Relaxed structures from a DFT study of these cases:
- MoO2Cl2 adsorbed on a full inhibitor layer of ethanol (bound by EtOH → C2H5O* + H*; 5.1 per nm²) on bare C54-TiSi2(001)
- the reaction [C2H5O]* + MoO2Cl2 → Cl* + [C2H5O]MoO2Cl at a full inhibitor layer of ethanol (bound by EtOH → C2H5O* + H*; 5.1 per nm²) on bare C54-TiSi2(001)
- the reaction MoO2Cl2 → MoOCl2* + O* at a full inhibitor layer of ethanol (bound by EtOH → C2H5O* + H*; 5.1 per nm²) on bare C54-TiSi2(001)
- the reaction MoO2Cl2 → MoO2Cl* + Cl* at a full inhibitor layer of ethanol (bound by EtOH → C2H5O* + H*; 5.1 per nm²) on bare C54-TiSi2(001)
- MoO2Cl2 adsorbed on a full inhibitor layer of ethanol (bound by EtOH → C2H5O* + H*; 5.1 per nm²), less one molecule per cell, on bare C54-TiSi2(001)
- the reaction MoO2Cl2 → MoO2Cl* + Cl* at a full inhibitor layer of ethanol (bound by EtOH → C2H5O* + H*; 5.1 per nm²), less one molecule per cell, on bare C54-TiSi2(001)

They can include metastable forms and reference structures, such as a clean host or a free molecule. Learned potentials proposed many of the starting structures, and made any amorphous part.

A slab (C16Cl2H48MoO10Si64Ti32), relaxed in r2SCAN+rVV10 with the first 48 atoms held:
173
Lattice="12.5473 0 0 -1.763 12.492 0 0 0 27.5" pbc="T T F"
Si 4.962 0.254 6
Ti 2.242 0.781 6
Si 12.07 1.307 6
Si 9.447 1.816 6
Ti 6.727 2.342 6
Si 4.008 2.869 6
Si 1.384 3.377 6
Ti 11.212 3.904 6
Si 8.493 4.43 6
Si 5.869 4.939 6
Ti 3.15 5.465 6
Si 0.43 5.992 6
Si 10.354 6.5 6
Ti 7.634 7.027 6
Si 4.915 7.553 6
Si 2.292 8.062 6
Ti -0.428 8.588 6
Si 9.4 9.115 6
Si 6.776 9.623 6
Ti 4.057 10.15 6
Si 1.338 10.676 6
Si -1.286 11.184 6
Ti 8.542 11.711 6
Si 5.822 12.238 6
Ti 0 0 8.127
Si 9.828 0.527 8.127
Si 7.204 1.035 8.127
Ti 4.485 1.562 8.127
Si 1.765 2.088 8.127
Si 11.689 2.596 8.127
Ti 8.97 3.123 8.127
Si 6.25 3.65 8.127
Si 3.627 4.158 8.127
Ti 0.907 4.684 8.127
Si 10.735 5.211 8.127
Si 8.112 5.719 8.127
Ti 5.392 6.246 8.127
Si 2.673 6.773 8.127
Si 0.049 7.281 8.127
Ti 9.877 7.808 8.127
Si 7.158 8.334 8.127
Si 4.534 8.842 8.127
Ti 1.815 9.369 8.127
Si -0.905 9.896 8.127
Si 9.019 10.404 8.127
Ti 6.299 10.931 8.127
Si 3.58 11.457 8.127
Si 0.956 11.965 8.127
Si 7.997 2.073 10.243
Si -0.037 3.631 10.231
Si 8.966 6.744 10.249
Si 10.77 8.886 10.245
Ti 8.077 9.384 10.239
Si 9.851 11.453 10.232
Si 7.214 11.994 10.232
Si 3.591 0.527 10.3
Si 0.931 1.025 10.265
Ti 10.733 1.599 10.304
Si 5.361 2.599 10.296
Ti 2.667 3.144 10.278
Si 9.908 4.235 10.279
Ti 7.171 4.667 10.313
Si 4.436 5.228 10.289
Si 1.862 5.717 10.257
Ti -0.884 6.272 10.253
Si 6.312 7.288 10.26
Si 0.828 8.362 10.269
Si 5.353 9.892 10.319
Si 2.776 10.377 10.3
Ti 4.525 12.463 10.287
Ti 3.601 7.804 10.407
Ti 0.029 10.921 10.406
Si -0.422 4.825 12.242
Si 8.551 7.97 12.235
Si 11.299 0.15 12.255
Si 6.043 1.399 12.308
Si 2.925 1.746 12.323
Si 6.619 6.087 12.304
Si 11.209 7.654 12.343
Si 7.556 10.801 12.253
Si 10.283 3.022 12.426
Ti 8.632 0.782 12.549
Si 7.643 3.307 12.477
Si 2.257 4.48 12.453
Si 2.908 9.079 12.542
Ti 2.336 11.76 12.51
Si -0.499 12.3 12.545
Ti 0.377 2.331 12.567
Ti 4.918 3.88 12.607
Si 4.038 6.394 12.561
Ti 1.255 6.928 12.557
Ti 5.97 8.597 12.604
Si 0.434 9.477 12.609
Ti 10.164 10.109 12.564
Si 5.079 11.193 12.558
Ti 9.497 5.607 12.676
H 5.228 0.819 13.444
H 3.746 2.378 13.453
H 10.833 6.799 13.598
H 10.28 2.789 13.904
H 7.692 3.564 13.945
H 2.183 4.005 13.888
H 4.03 6.642 14.035
H -0.508 12.004 14.005
O 3.221 8.791 14.211
O 8.961 0.756 14.301
O 1.208 6.689 14.319
O 9.854 9.894 14.314
O 5.166 11.484 14.34
O 0.275 2.324 14.364
O 5.164 3.993 14.389
O 9.229 5.392 14.447
O 6.063 8.591 14.402
Mo 3.558 10.61 14.502
O 2.11 11.962 14.487
Cl 0.303 9.666 14.789
H 2.441 0.754 15.14
H -0.075 4.052 15.369
H 6.575 5.067 15.376
H 10.565 8.315 15.379
H 8.814 8.545 15.414
C 9.775 9.071 15.448
H 7.629 11.571 15.363
C 9.448 0.169 15.477
H 4.561 1.958 15.467
C 3.292 0.218 15.567
H 10.509 0.439 15.579
C 0.003 2.975 15.57
C 5.808 4.31 15.588
C 9.342 4.832 15.722
C 1.534 6.522 15.668
H 6.31 7.09 15.746
C 5.85 8.084 15.696
H 8.667 3.966 15.773
H 10.359 4.449 15.848
H 2.009 5.538 15.778
H 4.769 7.956 15.827
H 11.571 2.633 15.935
H 6.33 3.413 15.949
H 2.273 7.291 15.928
C 4.294 1.172 16.173
H 2.049 3.014 16.218
H -0.467 5.943 16.242
H 4.31 5.697 16.27
H 1.162 11.987 16.298
H 5.192 0.64 16.486
H -0.083 7.644 16.549
H 7.604 0.322 16.566
C 1.074 2.718 16.608
C 4.833 4.813 16.633
C 0.316 6.631 16.566
H 6.044 10.006 16.647
C 8.648 0.619 16.68
H 8.027 6.246 16.703
C 9.936 9.875 16.722
H 10.901 10.381 16.721
H 8.697 1.705 16.793
C 9.027 5.826 16.822
H 9.746 6.646 16.821
C 6.4 8.986 16.781
H 7.487 8.986 16.795
H 9.147 10.622 16.818
H 1.111 1.661 16.879
H 4.097 4.047 16.876
Cl 3.311 10.419 16.872
H 3.857 1.635 17.06
H 0.867 3.3 17.509
H 5.372 5.077 17.546
H 9.042 0.158 17.589
H 0.594 6.383 17.593
H 9.89 9.213 17.591
H 9.077 5.327 17.793
H 6.042 8.637 17.752

A slab (C16Cl2H48MoO10Si64Ti32), relaxed in r2SCAN+rVV10 with the first 48 atoms held:
173
Lattice="12.5473 0 0 -1.763 12.492 0 0 0 27.5" pbc="T T F"
Si 4.962 0.254 6
Ti 2.242 0.781 6
Si 12.07 1.307 6
Si 9.447 1.816 6
Ti 6.727 2.342 6
Si 4.008 2.869 6
Si 1.384 3.377 6
Ti 11.212 3.904 6
Si 8.493 4.43 6
Si 5.869 4.939 6
Ti 3.15 5.465 6
Si 0.43 5.992 6
Si 10.354 6.5 6
Ti 7.634 7.027 6
Si 4.915 7.553 6
Si 2.292 8.062 6
Ti -0.428 8.588 6
Si 9.4 9.115 6
Si 6.776 9.623 6
Ti 4.057 10.15 6
Si 1.338 10.676 6
Si -1.286 11.184 6
Ti 8.542 11.711 6
Si 5.822 12.238 6
Ti 0 0 8.127
Si 9.828 0.527 8.127
Si 7.204 1.035 8.127
Ti 4.485 1.562 8.127
Si 1.765 2.088 8.127
Si 11.689 2.596 8.127
Ti 8.97 3.123 8.127
Si 6.25 3.65 8.127
Si 3.627 4.158 8.127
Ti 0.907 4.684 8.127
Si 10.735 5.211 8.127
Si 8.112 5.719 8.127
Ti 5.392 6.246 8.127
Si 2.673 6.773 8.127
Si 0.049 7.281 8.127
Ti 9.877 7.808 8.127
Si 7.158 8.334 8.127
Si 4.534 8.842 8.127
Ti 1.815 9.369 8.127
Si -0.905 9.896 8.127
Si 9.019 10.404 8.127
Ti 6.299 10.931 8.127
Si 3.58 11.457 8.127
Si 0.956 11.965 8.127
Ti 2.685 3.124 10.245
Si -0.01 3.653 10.236
Si 1.837 5.736 10.245
Ti 11.648 6.292 10.236
Si 10.777 8.897 10.244
Ti 8.091 9.374 10.199
Si 5.392 9.823 10.241
Si 9.867 11.449 10.25
Si 3.591 0.505 10.289
Si 0.936 1.022 10.283
Ti 10.758 1.582 10.299
Si 8.078 2.049 10.332
Si 5.372 2.609 10.254
Si 9.837 4.242 10.323
Ti 7.163 4.683 10.322
Si 4.429 5.226 10.282
Si 8.962 6.786 10.294
Si 6.317 7.291 10.253
Si 0.828 8.367 10.296
Si 2.752 10.389 10.306
Si 7.218 11.984 10.261
Ti 4.511 12.474 10.253
Ti 3.592 7.795 10.398
Ti 0.031 10.934 10.436
Si -0.403 4.904 12.24
Si 7.619 10.715 12.246
Si 11.304 0.151 12.276
Si 5.938 1.361 12.268
Si 2.981 1.722 12.327
Si 10.508 3.092 12.339
Si 2.271 4.464 12.346
Si 6.644 6.153 12.316
Si 11.201 7.67 12.337
Si 8.539 8.056 12.302
Si 5.027 11.12 12.275
Si 7.446 3.257 12.422
Ti 5.92 8.675 12.535
Si 2.83 9.082 12.476
Ti 2.397 11.736 12.544
Ti 0.467 2.41 12.609
Ti 4.873 3.868 12.593
Si 4.102 6.439 12.565
Ti 1.252 6.888 12.59
Ti 10.189 10.145 12.621
Si -0.464 12.307 12.599
Ti 8.538 0.652 12.711
Ti 9.492 5.634 12.689
Si 0.429 9.487 12.651
H 5.131 0.768 13.418
H 3.733 2.484 13.451
H 1.774 3.566 13.543
H 10.832 6.737 13.547
H 9.984 3.095 13.716
H 7.946 3.547 13.79
O 5.386 11.828 13.9
H 4.044 6.703 14.036
O 3.211 8.951 14.132
H -0.418 12.065 14.074
O 5.29 3.994 14.343
O 9.054 1.085 14.367
O 0.036 2.352 14.386
O 1.35 6.687 14.363
O 9.915 10.412 14.379
O 9.197 5.568 14.498
O 5.836 8.967 14.473
Mo 4.287 10.393 14.513
O 2.592 11.576 14.539
Cl 0.252 9.59 14.816
H 9.977 12.317 15.095
H 6.551 7.18 15.172
H 0.673 4.047 15.339
H 4.306 1.739 15.366
H 6.836 4.817 15.374
C 9.601 11.327 15.396
H 0.919 12.356 15.415
C 0.092 3.139 15.546
C 5.991 4.138 15.546
H 8.288 8.931 15.53
H 8.508 11.399 15.458
C 9.359 1.634 15.609
H 9.175 2.719 15.554
C 6.285 8.164 15.575
H 2.468 5.652 15.702
H 10.849 5.744 15.688
C 9.799 6.057 15.678
C 1.882 6.58 15.654
H 9.795 7.155 15.656
C 1.96 12.167 15.687
H 10.431 1.496 15.795
H 6.412 3.162 15.824
H 11.618 3.458 15.801
H 2.574 7.419 15.798
C 4.419 0.948 16.11
C 7.471 8.813 16.243
H 5.48 0.762 16.275
H 5.45 8.043 16.27
H 1.733 2.067 16.42
H 4.703 5.646 16.383
H 7.474 1.17 16.547
H 1.972 11.428 16.489
C 5.089 4.66 16.645
H 0.195 7.485 16.641
H 7.193 9.792 16.634
C 8.538 1.015 16.721
C 0.717 2.362 16.686
H 0.182 5.713 16.683
C 0.818 6.596 16.734
C 10.195 10.932 16.733
H -1.264 10.988 16.709
H 4.244 3.986 16.802
H 6.944 12.432 16.785
H 0.144 1.457 16.902
C 9.094 5.549 16.919
Cl 4.512 10.591 16.866
H 9.101 4.457 16.955
H 8.057 5.885 16.951
H 9.908 9.914 17.002
H 3.989 1.298 17.052
H 7.817 8.198 17.077
H 9.824 11.608 17.509
H 0.755 2.974 17.59
H 5.647 4.74 17.581
H 8.805 1.469 17.678
H 1.303 6.61 17.713
H 9.602 5.925 17.811

A slab (C16H48O8Si64Ti32), relaxed in r2SCAN+rVV10 with the first 48 atoms held:
168
Lattice="12.5473 0 0 -1.763 12.492 0 0 0 25" pbc="T T F"
Si 4.962 0.254 6
Ti 2.242 0.781 6
Si 12.07 1.307 6
Si 9.447 1.816 6
Ti 6.727 2.342 6
Si 4.008 2.869 6
Si 1.384 3.377 6
Ti 11.212 3.904 6
Si 8.493 4.43 6
Si 5.869 4.939 6
Ti 3.15 5.465 6
Si 0.43 5.992 6
Si 10.354 6.5 6
Ti 7.634 7.027 6
Si 4.915 7.553 6
Si 2.292 8.062 6
Ti -0.428 8.588 6
Si 9.4 9.115 6
Si 6.776 9.623 6
Ti 4.057 10.15 6
Si 1.338 10.676 6
Si -1.286 11.184 6
Ti 8.542 11.711 6
Si 5.822 12.238 6
Ti 0 0 8.127
Si 9.828 0.527 8.127
Si 7.204 1.035 8.127
Ti 4.485 1.562 8.127
Si 1.765 2.088 8.127
Si 11.689 2.596 8.127
Ti 8.97 3.123 8.127
Si 6.25 3.65 8.127
Si 3.627 4.158 8.127
Ti 0.907 4.684 8.127
Si 10.735 5.211 8.127
Si 8.112 5.719 8.127
Ti 5.392 6.246 8.127
Si 2.673 6.773 8.127
Si 0.049 7.281 8.127
Ti 9.877 7.808 8.127
Si 7.158 8.334 8.127
Si 4.534 8.842 8.127
Ti 1.815 9.369 8.127
Si -0.905 9.896 8.127
Si 9.019 10.404 8.127
Ti 6.299 10.931 8.127
Si 3.58 11.457 8.127
Si 0.956 11.965 8.127
Si 10.777 8.891 10.248
Ti 8.083 9.377 10.235
Ti 4.519 12.485 10.238
Si 3.593 0.501 10.293
Si 0.929 1.052 10.276
Ti 10.755 1.58 10.299
Si 8.059 2.06 10.311
Si 5.384 2.594 10.275
Ti 2.685 3.132 10.264
Si -0.029 3.669 10.259
Si 9.859 4.225 10.312
Ti 7.159 4.675 10.32
Si 4.452 5.203 10.287
Si 1.835 5.731 10.256
Ti 11.649 6.279 10.257
Si 8.953 6.769 10.281
Si 6.315 7.287 10.272
Si 0.897 8.323 10.257
Si 5.385 9.892 10.27
Si 2.723 10.398 10.271
Si 9.852 11.447 10.263
Si 7.209 11.979 10.253
Ti 3.613 7.775 10.359
Ti 0.016 10.967 10.373
Si 11.322 0.164 12.3
Si 5.971 1.303 12.326
Si 2.977 1.72 12.311
Si -0.388 4.924 12.287
Si 6.637 6.117 12.336
Si 8.567 8.024 12.301
Si 3.085 9.211 12.331
Si 0.479 9.467 12.324
Si 7.61 10.77 12.288
Si 5.023 11.131 12.318
Si 10.462 3.03 12.354
Si 7.471 3.271 12.431
Si 2.269 4.487 12.382
Si 11.193 7.62 12.362
Ti 8.581 0.71 12.611
Ti 0.475 2.416 12.638
Ti 4.876 3.851 12.601
Si 4.091 6.412 12.594
Ti 1.323 7.009 12.59
Ti 5.884 8.64 12.584
Ti 10.262 10.115 12.596
Ti 2.383 11.705 12.646
Si -0.48 12.321 12.605
Ti 9.503 5.612 12.7
H 3.773 2.39 13.446
H 5.26 0.663 13.531
H 1.819 3.614 13.607
H 10.89 6.751 13.619
H 9.963 2.759 13.73
H 7.891 3.56 13.833
H 3.956 6.755 14.052
H -0.393 12.006 14.068
O 8.648 0.805 14.417
O 0.06 2.366 14.416
O 5.207 3.922 14.371
O 1.329 7.029 14.381
O 5.917 8.593 14.379
O 10.175 10.273 14.404
O 2.089 11.577 14.425
O 9.273 5.497 14.516
H 10.187 12.159 15.187
H 0.672 9.411 15.383
H 8.7 11.231 15.43
C 9.796 11.158 15.426
H 3.994 1.568 15.515
H 0.556 4.051 15.472
H 6.415 6.956 15.477
H 10.173 1.346 15.649
C 9.075 1.376 15.618
H 8.78 2.437 15.624
C 0.013 3.102 15.604
H 6.584 4.762 15.599
C 6.164 8.016 15.624
C 5.728 4.075 15.652
H 10.897 5.7 15.747
C 9.833 5.975 15.714
H 9.786 7.073 15.72
C 1.495 7.446 15.701
H 8.186 8.732 15.688
H 11.511 3.355 15.815
H 2.531 7.792 15.829
C 1.899 11.938 15.758
H 5.448 0.639 15.899
H -0.512 8.209 15.904
H 0.818 12.045 15.935
H 6.115 3.106 15.998
C 0.515 8.551 16.039
C 4.38 0.735 16.107
H 4.288 5.558 16.246
H 5.244 8.059 16.224
C 7.298 8.739 16.323
H 1.351 6.583 16.365
H 2.257 11.117 16.393
H 1.648 2.048 16.52
H 7.025 9.778 16.516
C 4.667 4.598 16.601
C 0.612 2.306 16.748
H 3.83 3.899 16.66
H 7.408 0.715 16.824
C 8.497 0.662 16.823
H -1.146 10.71 16.792
C 10.311 10.71 16.778
H 7.026 12.103 16.824
H 0.057 1.378 16.905
H 9.147 4.323 16.924
C 9.113 5.415 16.924
H 8.067 5.725 16.932
H 9.963 9.703 17.014
H 0.647 8.874 17.075
H 4.249 0.97 17.166
H 7.537 8.257 17.275
H 5.082 4.731 17.604
H 9.953 11.39 17.556
H 8.866 1.124 17.742
H 0.592 2.887 17.673
H 9.582 5.775 17.843

A slab (C16H48O8Si64Ti32), relaxed in r2SCAN+rVV10 with the first 48 atoms held:
168
Lattice="12.5473 0 0 -1.763 12.492 0 0 0 25" pbc="T T F"
Si 4.962 0.254 6
Ti 2.242 0.781 6
Si 12.07 1.307 6
Si 9.447 1.816 6
Ti 6.727 2.342 6
Si 4.008 2.869 6
Si 1.384 3.377 6
Ti 11.212 3.904 6
Si 8.493 4.43 6
Si 5.869 4.939 6
Ti 3.15 5.465 6
Si 0.43 5.992 6
Si 10.354 6.5 6
Ti 7.634 7.027 6
Si 4.915 7.553 6
Si 2.292 8.062 6
Ti -0.428 8.588 6
Si 9.4 9.115 6
Si 6.776 9.623 6
Ti 4.057 10.15 6
Si 1.338 10.676 6
Si -1.286 11.184 6
Ti 8.542 11.711 6
Si 5.822 12.238 6
Ti 0 0 8.127
Si 9.828 0.527 8.127
Si 7.204 1.035 8.127
Ti 4.485 1.562 8.127
Si 1.765 2.088 8.127
Si 11.689 2.596 8.127
Ti 8.97 3.123 8.127
Si 6.25 3.65 8.127
Si 3.627 4.158 8.127
Ti 0.907 4.684 8.127
Si 10.735 5.211 8.127
Si 8.112 5.719 8.127
Ti 5.392 6.246 8.127
Si 2.673 6.773 8.127
Si 0.049 7.281 8.127
Ti 9.877 7.808 8.127
Si 7.158 8.334 8.127
Si 4.534 8.842 8.127
Ti 1.815 9.369 8.127
Si -0.905 9.896 8.127
Si 9.019 10.404 8.127
Ti 6.299 10.931 8.127
Si 3.58 11.457 8.127
Si 0.956 11.965 8.127
Ti 6.278 0.004 10.24
Ti -0.87 6.231 10.218
Si 9.847 11.484 10.238
Si 7.194 12.002 10.237
Si 3.597 0.511 10.306
Si 0.93 1.057 10.279
Ti 10.743 1.589 10.337
Si 7.993 2.071 10.264
Si 5.376 2.61 10.296
Ti 2.688 3.133 10.276
Si -0.021 3.641 10.282
Si 9.935 4.186 10.265
Si 4.465 5.185 10.29
Si 1.849 5.72 10.265
Si 8.963 6.745 10.276
Si 6.337 7.281 10.281
Ti 3.625 7.768 10.343
Si 0.915 8.317 10.272
Si 10.787 8.849 10.263
Ti 8.101 9.359 10.262
Si 5.397 9.88 10.265
Si 2.716 10.41 10.273
Ti 0.008 10.963 10.347
Ti 7.187 4.672 10.35
Si 7.55 10.78 12.243
Si 11.321 0.133 12.314
Si 5.996 1.352 12.341
Si 2.958 1.708 12.321
Si -0.404 4.9 12.301
Si 11.371 7.553 12.266
Si 3.071 9.195 12.307
Si 0.465 9.504 12.338
Si 4.993 11.123 12.29
Si 2.262 4.477 12.398
Si 6.59 6.098 12.367
Si 8.392 8.01 12.388
Ti 10.267 10.128 12.38
Si 10.236 2.975 12.464
Si 7.651 3.303 12.506
Ti 8.557 0.726 12.591
Ti 4.906 3.863 12.647
Ti 9.495 5.55 12.619
Si 4.054 6.379 12.557
Ti 1.361 7.015 12.626
Ti 5.815 8.643 12.592
Ti 2.371 11.675 12.64
Si -0.506 12.258 12.591
Ti 0.46 2.382 12.669
H 3.838 2.339 13.41
H 5.296 0.68 13.542
H 10.675 7.002 13.509
H 1.868 3.674 13.666
O 9.227 8.881 13.715
H 10.222 2.612 13.926
H 7.502 3.576 13.972
H 3.845 6.751 13.996
H -0.437 11.849 14.049
O 8.39 0.641 14.393
O 0.159 2.229 14.441
O 9.286 5.395 14.408
O 1.13 7.011 14.423
O 5.678 8.725 14.393
O 2.163 11.451 14.44
O 4.891 4.034 14.459
C 8.747 9.157 15.043
H 7.981 9.939 14.978
H -0.674 6.74 15.339
H 4.99 12.298 15.285
H 2.83 2.464 15.444
H 8.276 8.246 15.42
H 2.13 9.66 15.416
H 4.546 10.047 15.446
H 0.593 10.531 15.367
H 10.849 0.592 15.46
H 10.394 10.476 15.461
C 1.681 10.662 15.486
C 7.702 0.29 15.559
H 9.067 3.767 15.596
H 3.425 4.876 15.585
H 6.931 5.089 15.569
C 0.384 6.903 15.598
C 5.205 9.185 15.623
C 12.202 2.249 15.738
C 4.215 4.12 15.681
C 9.066 4.862 15.676
H 11.412 3.012 15.794
H 3.575 7.785 15.841
H 6.869 2.252 15.867
H 0.885 4.835 15.88
C 9.914 9.593 15.893
H 10.658 8.798 15.97
H 12.447 0.144 16.1
C 11.652 0.892 16.137
H 4.397 2.016 16.133
C 3.626 2.789 16.117
H 0.448 7.856 16.145
H 6.538 12.041 16.109
H 6.058 9.548 16.217
H 9.903 5.148 16.331
C 7.745 5.337 16.253
C 7.434 1.503 16.428
H 0.455 2.551 16.427
H 4.921 4.48 16.442
H 7.75 6.418 16.406
C 4.465 8.103 16.387
C 0.882 5.76 16.461
H 5.105 7.229 16.531
H 8.371 1.953 16.761
H 1.896 5.953 16.815
C 1.983 11.297 16.83
H 9.575 9.86 16.897
H 1.509 12.278 16.9
H 3.06 11.427 16.96
H 3.208 2.883 17.123
H 11.255 0.929 17.155
H 7.557 4.854 17.216
H 6.855 1.215 17.31
H 0.232 5.626 17.33
H 4.161 8.483 17.366
H 1.609 10.668 17.641

A slab (C16Cl2H48MoO10Si64Ti32), relaxed in r2SCAN+rVV10 with the first 48 atoms held:
173
Lattice="12.5473 0 0 -1.763 12.492 0 0 0 27.5" pbc="T T F"
Si 4.962 0.254 6
Ti 2.242 0.781 6
Si 12.07 1.307 6
Si 9.447 1.816 6
Ti 6.727 2.342 6
Si 4.008 2.869 6
Si 1.384 3.377 6
Ti 11.212 3.904 6
Si 8.493 4.43 6
Si 5.869 4.939 6
Ti 3.15 5.465 6
Si 0.43 5.992 6
Si 10.354 6.5 6
Ti 7.634 7.027 6
Si 4.915 7.553 6
Si 2.292 8.062 6
Ti -0.428 8.588 6
Si 9.4 9.115 6
Si 6.776 9.623 6
Ti 4.057 10.15 6
Si 1.338 10.676 6
Si -1.286 11.184 6
Ti 8.542 11.711 6
Si 5.822 12.238 6
Ti 0 0 8.127
Si 9.828 0.527 8.127
Si 7.204 1.035 8.127
Ti 4.485 1.562 8.127
Si 1.765 2.088 8.127
Si 11.689 2.596 8.127
Ti 8.97 3.123 8.127
Si 6.25 3.65 8.127
Si 3.627 4.158 8.127
Ti 0.907 4.684 8.127
Si 10.735 5.211 8.127
Si 8.112 5.719 8.127
Ti 5.392 6.246 8.127
Si 2.673 6.773 8.127
Si 0.049 7.281 8.127
Ti 9.877 7.808 8.127
Si 7.158 8.334 8.127
Si 4.534 8.842 8.127
Ti 1.815 9.369 8.127
Si -0.905 9.896 8.127
Si 9.019 10.404 8.127
Ti 6.299 10.931 8.127
Si 3.58 11.457 8.127
Si 0.956 11.965 8.127
Ti 6.276 0.017 10.227
Si 5.401 2.669 10.248
Ti 2.693 3.173 10.22
Ti -0.876 6.22 10.232
Si 5.386 9.879 10.235
Si 7.202 11.987 10.225
Si 3.595 0.489 10.276
Si 0.875 1.077 10.343
Si 8.007 2.081 10.257
Si -0.014 3.617 10.315
Si 9.949 4.146 10.286
Ti 7.181 4.673 10.338
Si 4.46 5.2 10.287
Si 1.845 5.723 10.253
Si 8.989 6.736 10.281
Si 6.331 7.292 10.252
Ti 3.611 7.785 10.325
Si 0.895 8.315 10.261
Si 10.76 8.857 10.332
Ti 8.075 9.364 10.264
Si 2.731 10.411 10.257
Si 9.873 11.47 10.338
Ti 10.735 1.581 10.354
Ti 0.037 10.948 10.354
Si 3.413 2.009 12.193
Si 4.983 11.104 12.239
Si 5.933 1.411 12.286
Si -0.428 4.864 12.331
Si 6.614 6.142 12.339
Si 11.395 7.503 12.312
Si 8.328 7.939 12.343
Si 3.069 9.202 12.294
Si 0.489 9.457 12.342
Si 7.532 10.806 12.26
Si 11.105 0.155 12.45
Si 2.263 4.475 12.366
Si 10.161 2.887 12.536
Si 7.675 3.315 12.488
Si 4.075 6.455 12.515
Ti 5.79 8.66 12.542
Si -0.385 12.278 12.476
Ti 8.413 0.731 12.595
Ti 9.474 5.481 12.615
Ti 1.381 7.009 12.632
Ti 2.416 11.699 12.596
Ti 0.54 2.242 12.69
Ti 4.973 3.974 12.687
Ti 10.266 10.148 12.668
O 2.366 1.114 13.122
H 5.246 0.649 13.453
H 3.953 2.68 13.496
H 10.666 6.978 13.536
H 1.72 3.583 13.552
O 9.043 8.688 13.699
H 7.238 3.651 13.89
H 3.863 6.889 13.936
H 10.419 2.567 13.986
H -0.152 11.909 14.123
O 7.966 0.785 14.318
O 5.724 8.855 14.325
O 9.204 5.302 14.392
O 1.242 7.058 14.417
O 10.795 10.384 14.425
O 2.228 11.436 14.38
O 4.868 4.415 14.479
Mo 10.714 12.259 14.469
O 0.298 1.805 14.639
H 3.02 5.016 15.132
H 7.785 7.955 15.139
C 8.655 8.612 15.109
H 2.487 9.61 15.248
H 4.69 10.318 15.282
H 1.004 3.552 15.438
H 8.356 9.624 15.383
H 5.465 0.93 15.486
H 6.237 2.528 15.49
H 8.857 3.613 15.471
C 4.018 4.787 15.536
C 5.444 9.553 15.509
H 0.899 10.369 15.497
C 1.978 10.563 15.455
C 8.926 4.698 15.628
H 6.808 5.111 15.554
H -0.013 8.155 15.583
C 7.625 0.883 15.677
H -0.567 5.665 15.711
H 10.138 7.158 15.699
C 0.745 7.37 15.691
Cl 8.642 12.229 15.672
C 0.657 2.58 15.797
H 6.35 10.08 15.832
C 6.277 1.522 15.909
H 4.403 5.717 15.973
C 9.753 8.125 16.018
H 10.556 8.853 16.082
H 5.895 12.367 16.104
H 8.415 1.456 16.174
H 3.652 2.754 16.165
H 11.184 3.181 16.21
C 7.645 5.221 16.247
H 1.479 2.062 16.293
H 9.774 4.88 16.3
H 1.564 7.784 16.293
H 4.046 8.098 16.262
C 0.167 6.145 16.363
H 7.744 6.27 16.525
C 3.919 3.717 16.604
H 0.953 5.422 16.585
C 4.956 8.608 16.586
C 12.031 2.736 16.733
Cl -0.861 12.069 16.735
H 5.713 7.85 16.801
C 2.434 11.154 16.771
H 3.511 11.334 16.779
H 6.107 1.592 16.987
H 9.325 8.007 17.018
H 1.91 12.091 16.956
H 11.732 1.769 17.135
H 4.863 3.605 17.136
H 7.421 4.65 17.151
H 3.148 3.991 17.328
H -0.323 6.421 17.299
H 4.742 9.155 17.505
H -0.234 3.39 17.561
H 2.187 10.469 17.585
